Relaxed crystal structures

CrTe2 (P-3m1), relaxed in r2SCAN+D4:
{"group": "P-3m1", "cell": {"a": 3.84, "c": 6.127}, "sites": [["Cr", "1a", 0, 0, 0], ["Te", "2d", "1/3", "2/3", 0.2509]]}

Cr3Te4 (P-3m1), relaxed in r2SCAN+rVV10:
{"group": "P-3m1", "cell": {"a": 3.997, "c": 12.501}, "sites": [["Cr", "1a", 0, 0, 0], ["Cr", "2c", 0, 0, 0.2619], ["Te", "2d", "1/3", "2/3", 0.1295], ["Te", "2d", "1/3", "2/3", 0.6256]]}

GaCr3Te8 (P-3m1), relaxed in r2SCAN+rVV10:
{"group": "P-3m1", "cell": {"a": 8.007, "c": 5.692}, "sites": [["Ga", "1a", 0, 0, 0], ["Cr", "3e", 0.5, 0, 0], ["Te", "6i", 0.1723, 0.8277, 0.2549], ["Te", "2d", "1/3", "2/3", 0.7339]]}

Cr9Te16 (P-3m1), relaxed in r2SCAN+rVV10:
{"group": "P-3m1", "cell": {"a": 7.792, "c": 12.182}, "sites": [["Cr", "1a", 0, 0, 0], ["Cr", "2c", 0, 0, 0.2625], ["Cr", "6i", 0.5071, 0.4929, 0.2514], ["Te", "6i", 0.1651, 0.8349, 0.1304], ["Te", "2d", "1/3", "2/3", 0.8807], ["Te", "6i", 0.8318, 0.1682, 0.3804], ["Te", "2d", "1/3", "2/3", 0.3692]]}

GaCr8Te16 (P-3m1), relaxed in r2SCAN+rVV10:
{"group": "P-3m1", "cell": {"a": 7.813, "c": 12.321}, "sites": [["Ga", "1a", 0, 0, 0], ["Cr", "2c", 0, 0, 0.2644], ["Cr", "6i", 0.5083, 0.4917, 0.2545], ["Te", "6i", 0.1673, 0.8327, 0.1369], ["Te", "2d", "1/3", "2/3", 0.8772], ["Te", "6i", 0.8321, 0.1679, 0.383], ["Te", "2d", "1/3", "2/3", 0.3677]]}

Ga2CrTe3 (R3m), relaxed in r2SCAN+D4:
{"group": "R3m", "cell": {"a": 4.204, "c": 31.646}, "sites": [["Cr", "3a", 0, 0, 0], ["Ga", "3a", 0, 0, 0.2306], ["Ga", "3a", 0, 0, 0.4594], ["Te", "3a", 0, 0, 0.3765], ["Te", "3a", 0, 0, 0.6165], ["Te", "3a", 0, 0, 0.8318]]}

GaCr14Te28 (P-3), relaxed in r2SCAN+rVV10:
{"group": "P-3", "cell": {"a": 10.277, "c": 12.222}, "sites": [["Ga", "1a", 0, 0, 0], ["Cr", "2c", 0, 0, 0.2594], ["Cr", "6g", 0.2942, 0.864, 0.2525], ["Cr", "6g", 0.7183, 0.1509, 0.2537], ["Te", "6g", 0.1953, 0.2442, 0.1326], ["Te", "6g", 0.4812, 0.0974, 0.1258], ["Te", "2d", "1/3", "2/3", 0.13], ["Te", "6g", 0.8081, 0.7606, 0.3802], ["Te", "6g", 0.5289, 0.9051, 0.375], ["Te", "2d", "1/3", "2/3", 0.6178]]}

CrTe3 (P-1), relaxed in r2SCAN+D4:
{"group": "P-1", "cell": {"a": 7.221, "b": 8.085, "c": 8.896, "alpha": 112.87, "beta": 90.02, "gamma": 102.99}, "sites": [["Cr", "2i", 0.2429, 0, 0.4997], ["Cr", "2i", 0.2434, 0.9997, 0.9998], ["Te", "2i", 0.0661, 0.2608, 0.9992], ["Te", "2i", 0.0662, 0.2618, 0.683], ["Te", "2i", 0.2204, 0.7882, 0.6745], ["Te", "2i", 0.327, 0.212, 0.3249], ["Te", "2i", 0.4372, 0.749, 0.0053], ["Te", "2i", 0.4369, 0.7489, 0.3191]]}

GaCr3Te8 (R-3m), relaxed in r2SCAN+rVV10:
{"group": "R-3m", "cell": {"a": 8.099, "c": 35.101}, "sites": [["Ga", "6c", 0, 0, 0.3667], ["Cr", "18h", 0.8293, 0.1707, 0.0879], ["Te", "6c", 0, 0, 0.2882], ["Te", "18h", 0.1515, 0.8485, 0.0446], ["Te", "6c", 0, 0, 0.1301], ["Te", "18h", 0.5075, 0.4925, 0.1272]]}

Ga2Cr7Te16 (R-3m), relaxed in r2SCAN+rVV10:
{"group": "R-3m", "cell": {"a": 7.997, "c": 36.795}, "sites": [["Cr", "3a", 0, 0, 0], ["Ga", "6c", 0, 0, 0.3569], ["Cr", "18h", 0.8294, 0.1706, 0.0902], ["Te", "6c", 0, 0, 0.2851], ["Te", "18h", 0.1532, 0.8468, 0.0473], ["Te", "6c", 0, 0, 0.1306], ["Te", "18h", 0.5056, 0.4944, 0.1285]]}

Ga2Cr7Te16 (R-3m), relaxed in r2SCAN+D4:
{"group": "R-3m", "cell": {"a": 8.005, "c": 36.839}, "sites": [["Cr", "3a", 0, 0, 0], ["Ga", "6c", 0, 0, 0.3569], ["Cr", "18h", 0.8293, 0.1707, 0.0901], ["Te", "6c", 0, 0, 0.2852], ["Te", "18h", 0.1533, 0.8467, 0.0472], ["Te", "6c", 0, 0, 0.1304], ["Te", "18h", 0.506, 0.494, 0.1284]]}

CrTe2 (P-3m1), relaxed in r2SCAN+rVV10:
{"group": "P-3m1", "cell": {"a": 7.917, "c": 17.19}, "sites": [["Cr", "1a", 0, 0, 0], ["Cr", "3e", 0.5, 0, 0], ["Cr", "2c", 0, 0, 0.1763], ["Cr", "6i", 0.4959, 0.5041, 0.336], ["Te", "6i", 0.1681, 0.8319, 0.0855], ["Te", "2d", "1/3", "2/3", 0.9108], ["Te", "6i", 0.8313, 0.1687, 0.2543], ["Te", "2d", "1/3", "2/3", 0.2475], ["Te", "6i", 0.1704, 0.8296, 0.4176], ["Te", "2d", "1/3", "2/3", 0.5753]]}

CrTe2 (P3m1), relaxed in r2SCAN+rVV10:
{"group": "P3m1", "cell": {"a": 7.886, "c": 11.542}, "sites": [["Cr", "1a", 0, 0, 0.997], ["Cr", "3d", 0.5048, 0.4952, 0.002], ["Cr", "1a", 0, 0, 0.2605], ["Cr", "3d", 0.496, 0.504, 0.5019], ["Te", "3d", 0.1673, 0.8327, 0.1269], ["Te", "1c", "2/3", "1/3", 0.1431], ["Te", "3d", 0.8325, 0.1675, 0.873], ["Te", "1b", "1/3", "2/3", 0.8713], ["Te", "3d", 0.8326, 0.1674, 0.3795], ["Te", "1b", "1/3", "2/3", 0.3691], ["Te", "3d", 0.1704, 0.8296, 0.6255], ["Te", "1c", "2/3", "1/3", 0.6268]]}

GaCr8Te16 (P3m1), relaxed in r2SCAN+rVV10:
{"group": "P3m1", "cell": {"a": 7.877, "c": 11.94}, "sites": [["Cr", "1a", 0, 0, 0], ["Ga", "1a", 0, 0, 0.2697], ["Cr", "1a", 0, 0, 0.7302], ["Cr", "3d", 0.5046, 0.4954, 0.237], ["Cr", "3d", 0.4938, 0.5062, 0.7412], ["Te", "3d", 0.1714, 0.8286, 0.1128], ["Te", "3d", 0.8351, 0.1649, 0.8625], ["Te", "1b", "1/3", "2/3", 0.8743], ["Te", "1c", "2/3", "1/3", 0.1072], ["Te", "3d", 0.8244, 0.1756, 0.3699], ["Te", "3d", 0.1686, 0.8314, 0.612], ["Te", "1b", "1/3", "2/3", 0.3593], ["Te", "1c", "2/3", "1/3", 0.6221]]}

GaCr8Te16 (P3m1), relaxed in r2SCAN+rVV10:
{"group": "P3m1", "cell": {"a": 7.813, "c": 12.658}, "sites": [["Ga", "1b", "1/3", "2/3", 0.0415], ["Cr", "1a", 0, 0, 0.2711], ["Cr", "3d", 0.5008, 0.4992, 0.263], ["Cr", "1a", 0, 0, 0.7421], ["Cr", "3d", 0.5076, 0.4924, 0.7365], ["Te", "3d", 0.1639, 0.8361, 0.1384], ["Te", "1c", "2/3", "1/3", 0.1399], ["Te", "3d", 0.8324, 0.1676, 0.8614], ["Te", "1b", "1/3", "2/3", 0.8388], ["Te", "3d", 0.8323, 0.1677, 0.3834], ["Te", "1b", "1/3", "2/3", 0.3837], ["Te", "3d", 0.1658, 0.8342, 0.6202], ["Te", "1c", "2/3", "1/3", 0.6112]]}

GaCr8Te16 (R-3m), relaxed in r2SCAN+rVV10:
{"group": "R-3m", "cell": {"a": 7.726, "c": 38.296}, "sites": [["Ga", "3a", 0, 0, 0], ["Cr", "18h", 0.8322, 0.1678, 0.0874], ["Cr", "6c", 0, 0, 0.4211], ["Te", "18h", 0.1645, 0.8355, 0.0468], ["Te", "6c", 0, 0, 0.2875], ["Te", "6c", 0, 0, 0.1275], ["Te", "18h", 0.5, 0.5, 0.1273]]}

GaCr8Te16 (P-4m2), relaxed in r2SCAN+rVV10:
{"group": "P-4m2", "cell": {"a": 7.794, "c": 11.043}, "sites": [["Ga", "1a", 0, 0, 0], ["Cr", "4j", 0.2435, 0, 0.383], ["Cr", "4k", 0.2636, 0.5, 0.8768], ["Te", "4j", 0.2482, 0, 0.6244], ["Te", "4j", 0.2706, 0, 0.1383], ["Te", "4k", 0.2424, 0.5, 0.6277], ["Te", "4k", 0.2514, 0.5, 0.1232]]}
